Relaxed structures from a DFT study of N on C's site in B4C (Cm)

They can include metastable forms and reference structures, such as a clean host or a free molecule. Learned potentials proposed many of the starting structures, and made any amorphous part.

A periodic cell (B96C23N, charge +1), relaxed in r2SCAN:
120
Lattice="-4.8622 0 8.8409 -8.7521 -5.594 -0.0004 8.7521 -5.594 0.0004" pbc="T T T"
B -0.007 -0.008 0.006
B 0.868 -9.756 0.532
B -3.504 -6.96 0.52
B 0.875 -7.036 0.522
B 5.248 -6.959 0.519
B -3.504 -4.241 0.519
B 0.874 -4.165 0.523
B 5.25 -4.24 0.518
B 0.87 -1.445 0.53
B -1.997 -9.294 1.34
B -1.994 -7.495 1.338
B 2.384 -6.501 1.34
B -6.374 -4.702 1.349
B 2.384 -4.703 1.339
B -1.995 -3.708 1.339
B -1.997 -1.909 1.336
B -0.579 -10.281 1.439
B -4.947 -7.487 1.431
B 3.807 -7.486 1.429
B -6.374 -6.502 1.35
B -0.568 -6.506 1.431
B -0.568 -4.691 1.429
B -4.948 -3.71 1.435
B 3.805 -3.71 1.43
B -0.579 -0.916 1.442
B 0.941 -9.766 2.284
B -3.431 -6.97 2.269
B 0.95 -7.019 2.267
B 5.322 -6.976 2.268
B -3.431 -4.228 2.268
B 0.949 -4.179 2.269
B 5.323 -4.221 2.266
B 0.942 -1.433 2.281
B -2.557 -8.393 2.781
B -6.933 -5.599 2.803
B 1.826 -5.599 2.788
B -2.557 -2.805 2.781
B -4.35 -8.395 2.903
B -8.729 -5.601 2.906
B 0.03 -5.6 2.902
B -4.348 -2.803 2.904
C 1.087 -8.391 3.097
C -3.296 -5.599 3.094
C 5.477 -5.598 3.091
C 1.087 -2.807 3.097
B -0.257 -8.367 3.56
B -4.639 -5.599 3.569
B 4.122 -5.599 3.55
B -0.259 -2.836 3.553
C -1.6 -8.398 4.068
C -5.977 -5.599 4.081
C 2.786 -5.599 4.07
C -1.6 -2.799 4.067
C -5.068 -8.395 4.393
N -9.459 -5.605 4.404
B -2.427 -5.6 4.413
C -0.693 -5.599 4.391
B 6.294 -5.599 4.421
B -6.796 -2.8 4.415
C -5.069 -2.803 4.392
B 1.956 -2.809 4.415
B -5.924 -6.96 4.942
B -1.549 -7.032 4.941
B 2.826 -6.956 4.94
B -5.924 -4.24 4.942
B -1.551 -4.165 4.942
B 2.828 -4.244 4.939
B -1.596 -9.707 4.961
B -1.58 -1.484 4.952
B -4.424 -9.295 5.761
B -7.363 -7.492 5.839
B -4.418 -7.497 5.764
B 1.382 -7.483 5.846
B -8.795 -6.523 5.783
B -2.996 -6.506 5.848
B -0.043 -6.501 5.763
B -8.795 -4.682 5.782
B -2.996 -4.69 5.845
B -0.042 -4.701 5.762
B -7.365 -3.705 5.841
B -4.42 -3.706 5.765
B 1.382 -3.713 5.848
B -4.424 -1.909 5.76
B -3.002 -0.914 5.85
B -3.003 -10.286 5.852
B -1.487 -9.769 6.696
B -5.857 -6.973 6.692
B -1.481 -7.021 6.689
B 2.895 -6.972 6.692
B -5.857 -4.226 6.691
B -1.482 -4.176 6.69
B 2.895 -4.227 6.691
B -1.487 -1.43 6.692
B -4.982 -8.397 7.21
B -9.361 -5.6 7.206
B -0.606 -5.598 7.209
B -4.982 -2.802 7.211
B -6.779 -8.398 7.321
B -11.159 -5.601 7.326
B -2.403 -5.599 7.321
B -6.781 -2.802 7.321
C -1.358 -8.398 7.514
C -5.727 -5.599 7.516
C 3.022 -5.599 7.521
C -1.358 -2.799 7.514
B -2.697 -8.38 8.009
B -7.064 -5.599 8.004
B 1.676 -5.599 7.989
B -2.699 -2.818 8.008
C -4.038 -8.399 8.505
C -8.412 -5.599 8.491
C 0.339 -5.599 8.5
C -4.039 -2.8 8.506
C -7.505 -8.396 8.81
C -11.888 -5.6 8.823
B -4.857 -5.602 8.836
C -3.128 -5.6 8.811
B -9.239 -2.805 8.838
C -7.507 -2.803 8.81
B -0.486 -2.803 8.838

A periodic cell (B96C23N, charge -1), relaxed in r2SCAN:
120
Lattice="-4.8622 0 8.8409 -8.7521 -5.594 -0.0004 8.7521 -5.594 0.0004" pbc="T T T"
B 0.002 -5.606 0.014
B -4.367 -2.787 0.013
B 0.863 -9.764 0.539
B -3.495 -6.957 0.502
B 0.871 -7.048 0.543
B 5.266 -6.952 0.538
B -3.502 -4.239 0.511
B 0.87 -4.169 0.541
B 5.254 -4.233 0.522
B 0.92 -1.456 0.467
B -1.989 -7.497 1.34
B -6.332 -6.498 1.291
B -6.368 -4.694 1.341
B -1.991 -3.72 1.347
B -1.971 -1.925 1.345
B -0.572 -10.323 1.44
B -1.991 -9.302 1.355
B -4.93 -7.482 1.405
B 3.817 -7.476 1.444
B -0.568 -6.511 1.444
B 2.374 -6.511 1.368
B -0.568 -4.698 1.443
B 2.367 -4.703 1.36
B -4.942 -3.699 1.434
B 3.799 -3.706 1.422
B -0.525 -0.956 1.379
B 1.041 -1.488 2.182
B -3.434 -6.965 2.256
B 0.924 -7.047 2.302
B -7.818 -4.208 2.301
B -3.432 -4.226 2.267
B 0.922 -4.168 2.308
B 5.317 -4.209 2.266
B -3.409 -1.379 2.286
B -2.565 -8.374 2.79
B -8.675 -5.735 2.841
B -6.901 -5.63 2.754
B 1.815 -5.605 2.799
B -2.531 -2.819 2.804
B -4.36 -8.385 2.891
B 0.017 -5.602 2.918
B -4.338 -2.801 2.904
C 1.009 -8.426 3.139
C -3.309 -5.599 3.098
C 5.493 -5.577 3.091
C 1.019 -2.797 3.092
B -4.648 -5.605 3.581
B 4.145 -5.602 3.572
B -0.312 -8.571 3.745
B -0.277 -2.334 3.705
C -1.678 -8.326 4.098
N -9.158 -6.443 4.138
C -5.989 -5.607 4.078
C 2.798 -5.594 4.073
C -1.633 -2.87 4.113
B -2.458 -11.113 4.442
C -5.084 -8.384 4.39
B -2.448 -5.6 4.434
C -0.707 -5.596 4.406
B -6.809 -2.802 4.417
C -5.077 -2.8 4.387
B 1.921 -2.797 4.398
B -5.94 -6.966 4.948
B 2.826 -6.955 4.938
B -5.945 -4.24 4.941
B -1.568 -4.184 4.935
B 2.815 -4.229 4.934
B -1.672 -1.502 4.902
B -1.589 -9.665 4.987
B -1.573 -7.009 4.956
B -8.75 -6.467 5.675
B -4.443 -9.275 5.766
B -4.431 -7.487 5.772
B -0.057 -6.495 5.772
B -0.057 -4.699 5.764
B -8.866 -4.542 5.783
B -4.428 -3.703 5.757
B 1.37 -3.711 5.849
B -4.417 -1.899 5.755
B -3.008 -0.858 5.835
B -3.006 -10.2 5.874
B -7.372 -7.499 5.881
B 1.384 -7.47 5.851
B -3.009 -6.493 5.876
B -3.005 -4.687 5.859
B -7.375 -3.679 5.866
B -1.533 -9.7 6.718
B -5.864 -6.972 6.7
B -1.495 -6.998 6.708
B 2.901 -6.967 6.688
B -5.86 -4.221 6.691
B -1.487 -4.166 6.69
B 2.888 -4.22 6.685
B -1.466 -1.4 6.651
B -9.347 -5.536 7.142
B -4.993 -8.394 7.219
B -0.613 -5.586 7.218
B -4.976 -2.802 7.201
B -6.777 -8.404 7.327
B -11.143 -5.578 7.307
B -2.411 -5.585 7.342
B -6.77 -2.791 7.328
C -5.724 -5.595 7.524
C 3.029 -5.593 7.509
C -1.34 -2.771 7.496
C -1.364 -8.342 7.564
B -2.707 -8.406 8.012
B -7.071 -5.589 7.979
B 1.685 -5.591 7.984
B -2.682 -2.82 7.96
C -4.05 -8.406 8.513
C -8.416 -5.597 8.464
C 0.35 -5.596 8.504
C -4.015 -2.83 8.475
C -7.498 -8.399 8.814
C -11.863 -5.599 8.79
C -3.132 -5.606 8.833
C -7.499 -2.801 8.819
B -0.479 -2.798 8.824
B -4.849 -0.017 8.825

A periodic cell (B96C23N, charge -3), relaxed in r2SCAN:
120
Lattice="-4.8622 0 8.8409 -8.7521 -5.594 -0.0004 8.7521 -5.594 0.0004" pbc="T T T"
B 0.006 -5.587 0.025
C 1.734 -5.577 0
B 0.927 -9.74 0.456
B -3.5 -6.95 0.485
B 0.889 -7.017 0.543
B 5.253 -6.974 0.505
B -3.491 -4.246 0.483
B 5.264 -4.23 0.515
B 0.872 -4.138 0.568
B 0.867 -1.429 0.552
B -1.971 -9.266 1.327
B -1.985 -7.474 1.327
B -6.364 -6.502 1.338
B -6.322 -4.706 1.275
B -1.986 -3.707 1.335
B -1.988 -1.903 1.344
B -0.518 -10.229 1.362
B -4.937 -7.485 1.413
B 3.798 -7.496 1.399
B -0.557 -6.493 1.446
B 2.381 -6.478 1.368
B 2.377 -4.664 1.391
B -4.927 -3.715 1.388
B 3.819 -3.698 1.433
B -0.57 -0.86 1.449
B -0.566 -4.68 1.452
B 1.059 -9.695 2.167
B -3.428 -6.967 2.25
B 5.308 -6.987 2.237
B -3.43 -4.227 2.244
B 5.344 -4.22 2.244
B -7.817 -6.974 2.323
B 0.944 -7.016 2.31
B 0.897 -4.113 2.354
B -6.889 -5.556 2.742
B -2.528 -8.374 2.78
B 1.852 -5.576 2.825
B -8.662 -5.422 2.846
B -2.549 -2.819 2.778
B -4.335 -8.4 2.884
B 0.032 -5.589 2.924
B -4.356 -2.806 2.874
C 5.414 -5.604 2.972
C 1.038 -8.388 3.079
C -3.306 -5.596 3.088
C 0.962 -2.724 3.2
B -4.643 -5.602 3.574
B -0.272 -8.846 3.706
B 4.256 -5.656 3.794
B -0.322 -2.333 3.965
C -1.656 -8.348 4.095
C -5.981 -5.598 4.078
C 2.817 -5.62 4.119
N -9.097 -4.69 4.112
C -1.7 -2.853 4.091
C -5.072 -8.401 4.388
B 6.084 -5.694 4.436
B -2.44 -5.598 4.428
C -0.706 -5.606 4.401
B -6.83 -2.82 4.401
C -5.085 -2.818 4.392
B 1.949 -2.805 4.425
B -1.711 -9.812 4.792
B -5.948 -6.969 4.948
B -1.582 -7.038 4.923
B -5.922 -4.237 4.946
B -1.571 -4.17 4.933
B -1.657 -1.475 4.916
B 2.789 -6.981 4.957
B 2.827 -4.256 4.954
B -8.688 -4.825 5.621
B -8.828 -6.673 5.728
B -3.031 -10.312 5.835
B -4.42 -9.287 5.772
B -4.433 -7.493 5.757
B -0.067 -6.518 5.757
B -0.056 -4.714 5.76
B -4.422 -3.715 5.783
B -4.46 -1.939 5.792
B -7.377 -7.551 5.901
B 1.356 -7.517 5.853
B -3.008 -6.505 5.858
B -3 -4.701 5.866
B -7.357 -3.751 5.889
B 1.397 -3.741 5.867
B -3.093 -0.96 5.861
B -10.203 -4.225 6.577
B -5.861 -6.979 6.699
B -1.494 -7.039 6.68
B -5.846 -4.237 6.701
B -1.492 -4.199 6.694
B 2.909 -4.236 6.699
B -1.506 -1.491 6.667
B -5.88 -1.403 6.697
B -9.391 -5.653 7.117
B -4.973 -8.39 7.211
B -0.617 -5.615 7.204
B -4.998 -2.818 7.23
B -6.757 -8.415 7.335
B -11.181 -5.653 7.27
B -2.41 -5.61 7.339
B -6.781 -2.82 7.325
C -1.323 -8.448 7.463
C -5.72 -5.606 7.535
C 3.028 -5.616 7.518
C -1.373 -2.851 7.538
B -2.664 -8.405 7.92
B -7.095 -5.592 7.91
B 1.684 -5.602 7.989
B -2.711 -2.781 8.001
C -8.43 -5.6 8.429
C -3.989 -8.356 8.471
C 0.345 -5.599 8.489
C -4.049 -2.786 8.523
C -7.498 -8.383 8.804
B -13.592 -5.591 8.826
C -11.858 -5.608 8.777
B -9.233 -2.816 8.802
C -7.495 -2.811 8.803
B -0.483 -2.808 8.832

A periodic cell (B96C23N, charge -2, atomic moments summing to 0.6 μB), relaxed in r2SCAN:
120
Lattice="-4.8622 0 8.8409 -8.7521 -5.594 -0.0004 8.7521 -5.594 0.0004" pbc="T T T"
B 0.004 -5.588 0.019
B 4.38 -2.814 0
B 0.927 -9.739 0.457
B -3.503 -6.956 0.497
B 0.879 -7.021 0.539
B 5.251 -6.969 0.512
B -3.491 -4.243 0.487
B 5.264 -4.239 0.526
B 0.869 -1.429 0.546
B 0.864 -4.139 0.559
B -1.97 -9.272 1.337
B -1.99 -7.479 1.334
B -6.364 -6.505 1.341
B -6.324 -4.705 1.279
B -1.989 -3.704 1.335
B -1.989 -1.899 1.348
B -0.519 -10.233 1.363
B -4.94 -7.491 1.421
B 3.795 -7.493 1.406
B -0.566 -6.496 1.442
B 2.369 -6.483 1.362
B -0.573 -4.68 1.445
B 2.366 -4.668 1.381
B -4.928 -3.715 1.392
B 3.815 -3.706 1.439
B -0.57 -0.863 1.444
B 1.055 -9.698 2.168
B -3.431 -4.231 2.245
B -7.817 -6.979 2.315
B -3.43 -6.969 2.257
B 0.928 -7.022 2.305
B 5.308 -6.991 2.25
B 5.342 -4.222 2.265
B 0.892 -4.117 2.337
B -6.891 -5.559 2.745
B -2.529 -8.376 2.791
B 1.811 -5.577 2.807
B -8.664 -5.435 2.838
B -2.557 -2.823 2.782
B -4.337 -8.399 2.892
B 0.014 -5.59 2.917
B -4.358 -2.812 2.877
C 5.43 -5.616 3.043
C 1.037 -8.392 3.078
C -3.307 -5.597 3.091
C 0.97 -2.735 3.185
B -4.644 -5.598 3.577
B 4.128 -5.623 3.61
B -0.269 -8.849 3.7
B -0.322 -2.402 3.919
C -1.643 -8.339 4.102
C -5.983 -5.595 4.078
C 2.775 -5.609 4.097
N -9.109 -4.711 4.118
C -1.698 -2.868 4.091
C -5.071 -8.4 4.387
B 1.924 -8.408 4.396
B -2.444 -5.599 4.43
C -0.709 -5.603 4.401
C -5.08 -2.812 4.387
B 1.95 -2.803 4.419
B -2.575 -0.094 4.44
B -1.689 -9.759 4.836
B -5.944 -6.965 4.946
B -1.572 -7.027 4.926
B 2.803 -6.978 4.943
B -5.926 -4.233 4.943
B -1.573 -4.179 4.94
B 2.827 -4.245 4.945
B -1.617 -1.51 4.94
B -8.708 -4.784 5.636
B -8.835 -6.679 5.739
B -3.018 -10.333 5.829
B -4.416 -9.3 5.764
B -4.427 -7.498 5.757
B 1.363 -7.502 5.847
B -0.061 -6.509 5.757
B -0.056 -4.709 5.762
B -4.423 -3.713 5.776
B -4.444 -1.929 5.773
B -7.368 -7.539 5.888
B -3.005 -6.508 5.858
B -3.004 -4.703 5.869
B -7.36 -3.725 5.882
B 1.393 -3.735 5.861
B -3.041 -0.973 5.866
B -10.204 -4.215 6.602
B -5.856 -6.979 6.697
B -1.488 -7.036 6.681
B 2.882 -6.987 6.689
B -5.852 -4.229 6.697
B -1.494 -4.2 6.698
B 2.907 -4.235 6.693
B -1.515 -1.495 6.688
B -9.364 -5.661 7.119
B -4.97 -8.395 7.205
B -0.614 -5.612 7.208
B -4.993 -2.808 7.221
B -6.759 -8.415 7.334
B -11.15 -5.638 7.287
B -2.409 -5.611 7.339
B -6.778 -2.807 7.322
C -1.328 -8.44 7.472
C -5.721 -5.602 7.527
C 3.03 -5.612 7.512
C -1.374 -2.854 7.549
B -2.668 -8.39 7.937
B -7.079 -5.603 7.952
B 1.686 -5.603 7.987
B -2.713 -2.793 8.011
C -8.423 -5.604 8.441
C -3.997 -8.359 8.471
C 0.348 -5.6 8.495
C -4.054 -2.785 8.519
C -7.5 -8.391 8.81
B -13.591 -5.589 8.821
C -11.853 -5.603 8.781
C -3.132 -5.58 8.837
B -9.233 -2.813 8.808
C -7.495 -2.802 8.805

A periodic cell (B96C23N, atomic moments summing to 0.7 μB), relaxed in r2SCAN:
120
Lattice="-4.8622 0 8.8409 -8.7521 -5.594 -0.0004 8.7521 -5.594 0.0004" pbc="T T T"
B 4.382 -2.817 0.013
B 0.89 -9.748 0.496
B -3.508 -6.956 0.511
B 0.88 -7.03 0.518
B 5.253 -6.966 0.516
B -3.501 -4.242 0.51
B 0.865 -4.153 0.532
B 5.258 -4.247 0.53
B 0.857 -1.436 0.54
B -1.99 -9.285 1.338
B -1.997 -7.489 1.332
B 2.382 -6.49 1.34
B -6.365 -4.701 1.327
B -1.995 -3.707 1.339
B -1.995 -1.904 1.342
B -0.561 -10.25 1.394
B -4.949 -7.489 1.433
B 3.803 -7.485 1.417
B -6.385 -6.503 1.352
B -0.568 -6.502 1.428
B -0.571 -4.688 1.433
B 2.378 -4.689 1.35
B -4.946 -3.711 1.417
B 3.814 -3.716 1.445
B -0.584 -0.886 1.44
B 0.964 -9.738 2.236
B -3.435 -6.966 2.263
B 0.948 -7.008 2.267
B 5.319 -6.98 2.265
B -3.437 -4.231 2.258
B 0.935 -4.157 2.285
B 5.337 -4.23 2.281
B 0.919 -1.404 2.299
B -2.556 -8.379 2.779
B -6.942 -5.579 2.789
B 1.824 -5.588 2.788
B -2.568 -2.817 2.781
B -4.346 -8.399 2.904
B 0.025 -5.59 2.906
B -8.749 -5.491 2.872
B -4.358 -2.807 2.888
C 1.08 -8.387 3.083
C -3.306 -5.598 3.096
C 5.492 -5.613 3.107
C 1.044 -2.787 3.126
B -0.268 -8.333 3.54
B -4.651 -5.606 3.567
B 4.146 -5.612 3.584
B -0.279 -2.721 3.686
C -1.607 -8.33 4.061
C -5.989 -5.608 4.077
C 2.792 -5.608 4.064
C -1.651 -2.857 4.074
N -9.484 -5.259 4.235
C -5.069 -8.401 4.39
B -11.076 -5.648 4.386
B -2.44 -5.598 4.42
C -0.697 -5.599 4.398
B -6.806 -2.813 4.406
C -5.073 -2.813 4.381
B 1.956 -2.814 4.421
B -1.56 -9.68 4.886
B -5.939 -6.968 4.949
B -1.561 -7.011 4.943
B 2.817 -6.968 4.93
B 2.839 -4.254 4.935
B -5.922 -4.247 4.934
B -1.553 -4.189 4.949
B -1.578 -1.613 5.043
B -8.779 -4.797 5.671
B -4.425 -1.908 5.738
B -2.967 -10.296 5.815
B -4.402 -9.311 5.752
B -4.419 -7.505 5.757
B 1.371 -7.503 5.837
B -0.048 -6.508 5.763
B -0.041 -4.71 5.769
B -7.379 -3.741 5.824
B -4.419 -3.71 5.762
B -2.976 -0.938 5.823
B -7.351 -7.539 5.885
B -8.821 -6.706 5.888
B -3.002 -6.509 5.853
B -2.998 -4.698 5.859
B 1.401 -3.738 5.855
B -10.202 -4.198 6.647
B -5.845 -6.989 6.698
B -1.482 -7.034 6.687
B 2.889 -6.984 6.678
B -5.858 -4.234 6.681
B -1.486 -4.197 6.703
B 2.916 -4.243 6.686
B -1.528 -1.475 6.752
B -4.961 -8.409 7.204
B -9.346 -5.645 7.171
B -0.607 -5.612 7.213
B -4.987 -2.803 7.201
B -6.753 -8.422 7.334
B -11.151 -5.6 7.307
B -2.405 -5.612 7.328
B -6.787 -2.814 7.308
C -1.331 -8.424 7.49
C -5.725 -5.606 7.513
C 3.027 -5.615 7.508
C -1.376 -2.855 7.564
B -2.675 -8.402 7.964
B -7.071 -5.603 7.979
B 1.683 -5.604 7.985
B -2.713 -2.807 8.044
C -4.007 -8.383 8.487
C -8.412 -5.596 8.479
C 0.348 -5.602 8.5
C -4.064 -2.79 8.51
C -7.501 -8.399 8.813
C -11.882 -5.592 8.802
B -4.86 -5.596 8.839
C -3.129 -5.594 8.817
B -9.234 -2.81 8.825
C -7.502 -2.807 8.806
B -4.86 -0.002 8.83

A periodic cell (B96C23N, charge +1), relaxed in r2SCAN:
120
Lattice="-4.8622 0 8.8409 -8.7521 -5.594 -0.0004 8.7521 -5.594 0.0004" pbc="T T T"
B -8.746 -5.595 0.002
B 0.002 -5.595 -0.001
B 0.878 -9.749 0.528
B -3.504 -6.953 0.523
B 0.875 -7.031 0.522
B 5.252 -6.953 0.524
B -3.503 -4.235 0.523
B 0.873 -4.157 0.523
B 5.254 -4.234 0.522
B 0.88 -1.439 0.526
B -1.991 -9.289 1.348
B -1.993 -7.488 1.344
B 2.382 -6.495 1.344
B 2.382 -4.695 1.342
B -1.993 -3.702 1.347
B -1.991 -1.901 1.346
B -0.565 -10.278 1.437
B -4.943 -7.486 1.431
B 3.807 -7.478 1.429
B -6.362 -6.5 1.354
B -0.569 -6.5 1.433
B -6.363 -4.691 1.353
B -0.569 -4.686 1.43
B -4.944 -3.698 1.434
B 3.807 -3.707 1.431
B -0.565 -0.907 1.438
B 0.948 -9.759 2.282
B -3.437 -6.972 2.272
B 0.946 -7.014 2.27
B 5.323 -6.966 2.273
B -3.438 -4.214 2.271
B 0.945 -4.172 2.271
B 5.324 -4.22 2.271
B 0.948 -1.428 2.279
B -2.555 -8.389 2.792
B -6.935 -5.593 2.79
B 1.821 -5.593 2.79
B -2.556 -2.797 2.793
B -4.349 -8.393 2.897
B -8.73 -5.595 2.916
B 0.025 -5.594 2.903
B -4.35 -2.795 2.898
C 1.071 -8.388 3.097
C -3.324 -5.594 3.111
C 5.453 -5.593 3.096
C 1.07 -2.798 3.097
B -0.275 -8.381 3.574
B -4.667 -5.593 3.553
B 4.109 -5.592 3.567
B -0.275 -2.804 3.575
C -1.611 -8.389 4.082
N -5.963 -5.593 4.071
C 2.771 -5.593 4.079
C -1.611 -2.796 4.083
C -5.076 -8.38 4.382
B 1.936 -8.393 4.413
C -9.456 -5.593 4.398
B -2.43 -5.595 4.426
C -0.702 -5.593 4.391
B 6.317 -5.595 4.42
C -5.078 -2.807 4.383
B 1.937 -2.797 4.412
B -1.562 -9.749 4.945
B -5.941 -6.958 4.946
B -1.558 -7.032 4.944
B 2.816 -6.955 4.942
B -5.938 -4.227 4.945
B -1.56 -4.155 4.945
B 2.819 -4.231 4.94
B -1.561 -1.438 4.945
B -4.425 -9.282 5.758
B -7.384 -7.47 5.844
B -4.425 -7.476 5.757
B 1.374 -7.486 5.848
B -8.809 -6.493 5.765
B -0.051 -6.496 5.762
B -8.808 -4.698 5.763
B -0.05 -4.694 5.76
B -7.384 -3.714 5.847
B -4.426 -3.713 5.759
B 1.374 -3.698 5.849
B -4.426 -1.907 5.757
B -3.003 -10.275 5.851
B -2.998 -6.496 5.855
B -2.997 -4.688 5.852
B -3.004 -0.908 5.853
B -1.488 -9.763 6.695
B -5.865 -6.955 6.693
B -1.484 -7.016 6.693
B 2.891 -6.972 6.691
B -5.865 -4.23 6.692
B -1.485 -4.17 6.695
B 2.892 -4.212 6.689
B -1.488 -1.422 6.693
B -4.985 -8.381 7.207
B -9.364 -5.593 7.211
B -0.607 -5.593 7.21
B -4.986 -2.803 7.208
B -6.783 -8.383 7.321
B -11.157 -5.593 7.328
B -2.404 -5.593 7.328
B -6.783 -2.803 7.322
C -1.354 -8.39 7.518
C -5.737 -5.592 7.521
C 3.028 -5.591 7.516
C -1.353 -2.796 7.517
B -2.697 -8.386 7.992
B -7.078 -5.593 8.009
B 1.683 -5.592 7.995
B -2.696 -2.8 7.992
C -4.036 -8.39 8.499
C -8.419 -5.593 8.504
C 0.344 -5.594 8.499
C -4.036 -2.796 8.499
C -7.505 -8.384 8.814
B -0.485 -8.39 8.838
C -11.872 -5.593 8.825
C -3.13 -5.593 8.815
C -7.506 -2.802 8.815
B -0.485 -2.8 8.837

A periodic cell (B96C23N, charge -1), relaxed in r2SCAN:
120
Lattice="-4.8622 0 8.8409 -8.7521 -5.594 -0.0004 8.7521 -5.594 0.0004" pbc="T T T"
B -4.376 -8.387 0.007
B -4.38 -2.806 0.003
B 0.88 -9.765 0.537
B 0.871 -7.041 0.515
B 5.248 -6.96 0.511
B -3.509 -4.243 0.543
B 0.863 -4.17 0.516
B 5.244 -4.231 0.528
B 0.856 -1.446 0.494
B -3.524 -6.943 0.554
B -6.393 -6.521 1.287
B 2.378 -6.5 1.34
B 2.372 -4.705 1.34
B -1.997 -1.912 1.317
B -0.573 -10.283 1.433
B -2.001 -9.276 1.35
B -4.97 -7.489 1.434
B -2.032 -7.464 1.377
B 3.808 -7.478 1.425
B -0.582 -6.513 1.423
B -6.364 -4.734 1.368
B -0.582 -4.704 1.419
B -2.009 -3.72 1.361
B 3.797 -3.71 1.432
B -0.586 -0.926 1.409
B -4.95 -3.703 1.451
B 0.894 -1.478 2.219
B 0.941 -7.033 2.263
B 5.34 -6.956 2.252
B -3.511 -6.914 2.342
B -7.798 -4.206 2.293
B -3.466 -4.228 2.316
B 0.926 -4.199 2.26
B 5.318 -4.211 2.274
B -2.578 -8.37 2.8
B -6.961 -5.731 2.762
B 1.811 -5.607 2.786
B -2.551 -2.794 2.781
B -4.37 -8.401 2.913
B -8.735 -5.624 2.889
B 0.01 -5.611 2.893
B -4.323 -2.742 2.907
C 1.101 -8.405 3.097
C 5.462 -5.591 3.095
C 1.055 -2.838 3.08
C -3.528 -5.553 3.205
B -0.246 -8.387 3.575
B 4.113 -5.586 3.555
B -0.282 -2.808 3.566
N -6.051 -6.159 3.787
B -4.956 -5.278 3.892
C -1.595 -8.383 4.07
C 2.775 -5.595 4.068
C -1.612 -2.793 4.087
C -5.068 -8.477 4.409
B -11.17 -5.588 4.417
C -9.445 -5.611 4.382
B -2.511 -5.575 4.417
C -0.728 -5.595 4.377
B 1.911 -2.896 4.416
B -6.733 -2.796 4.391
C -4.988 -2.649 4.419
B -1.528 -9.747 4.934
B -5.983 -7.088 4.857
B -1.578 -7.017 4.93
B 2.843 -6.925 4.948
B -1.552 -4.17 4.941
B -5.633 -4.088 4.857
B -1.56 -1.437 4.947
B 2.821 -4.272 4.953
B -4.447 -7.502 5.737
B -8.748 -4.71 5.731
B -4.42 -9.313 5.767
B -7.389 -7.527 5.835
B 1.396 -7.506 5.828
B -8.792 -6.513 5.751
B -0.054 -6.517 5.752
B -0.045 -4.726 5.763
B -7.276 -3.746 5.778
B -4.317 -3.591 5.813
B -4.396 -1.809 5.81
B -2.969 -10.264 5.853
B -3.017 -6.497 5.852
B -2.966 -4.655 5.882
B 1.37 -3.746 5.858
B -2.979 -0.866 5.871
B -5.786 -4.204 6.638
B -1.443 -9.76 6.68
B -5.879 -6.976 6.654
B -1.493 -7.021 6.685
B 2.893 -6.95 6.699
B -1.458 -4.179 6.695
B 2.889 -4.233 6.699
B -1.47 -1.418 6.693
B -4.996 -8.392 7.205
B -9.329 -5.593 7.2
B -0.607 -5.609 7.208
B -4.967 -2.767 7.216
B -6.788 -8.397 7.325
B -11.131 -5.581 7.319
B -2.402 -5.6 7.324
B -6.76 -2.812 7.295
C -1.351 -8.395 7.514
C -5.719 -5.585 7.472
C 3.007 -5.587 7.533
C -1.348 -2.799 7.516
B -2.698 -8.404 7.984
B -7.06 -5.591 7.974
B 1.67 -5.581 8.007
B -2.691 -2.805 7.994
C -4.036 -8.402 8.498
C -8.394 -5.596 8.505
C 0.334 -5.593 8.501
C -4.031 -2.806 8.501
C -7.513 -8.383 8.828
C -11.889 -5.604 8.794
B -4.868 -5.608 8.818
C -3.131 -5.6 8.811
B 3.885 -5.596 8.835
C -7.506 -2.818 8.803
